Relaxed structures: Fm-3m LaS(100) on Fm-3m Au(100)

1 cell of LaS(100) on 2 of Au(100), with [01-1] along [001]; the film is strained by −0.9% and −0.9% in the plane and +0.5% along its normal. The learned potential PET-MAD placed the film on the substrate, for up to three pairs of terminations. DFT then relaxed up to 6 Å on each side of the interface, with the rest of the substrate held and the rest of the film rigid, and the same atoms of each slab alone.

The interface (12 Au, 4 La and 4 S atoms), relaxed in r2SCAN+rVV10:
20
Lattice="2.9074 2.9074 0 -2.9074 2.9074 0 0 0 35.84" pbc="T T F"
Au -1.451 4.355 6.763
Au 1.456 4.355 6.763
Au 0.001 2.9 8.8
Au 0.001 5.807 8.8
Au -1.447 1.457 10.868
Au -1.447 4.364 10.868
Au 0.004 0.005 12.894
Au 0.004 2.912 12.894
Au -1.452 1.459 14.909
Au 1.455 1.458 14.912
Au -0.003 0.004 16.997
Au -0.002 2.912 16.997
La 1.446 1.452 19.49
S 1.446 4.359 20.172
S 1.442 1.45 22.814
La 1.442 4.357 23
La 1.442 1.449 25.884
S 1.439 4.356 25.875
La 1.439 4.357 28.69
S 1.439 1.449 28.943

The strained slab of Fm-3m LaS(100) alone (4 La and 4 S atoms), relaxed in r2SCAN+rVV10:
8
Lattice="2.9074 2.9074 0 -2.9074 2.9074 0 0 0 22.4" pbc="T T F"
S 1.434 4.352 6.682
La 1.434 1.444 6.955
La 1.435 4.351 9.745
S 1.435 1.443 9.754
La 1.436 1.442 12.663
S 1.434 4.349 12.654
La 1.433 4.35 15.469
S 1.433 1.443 15.722
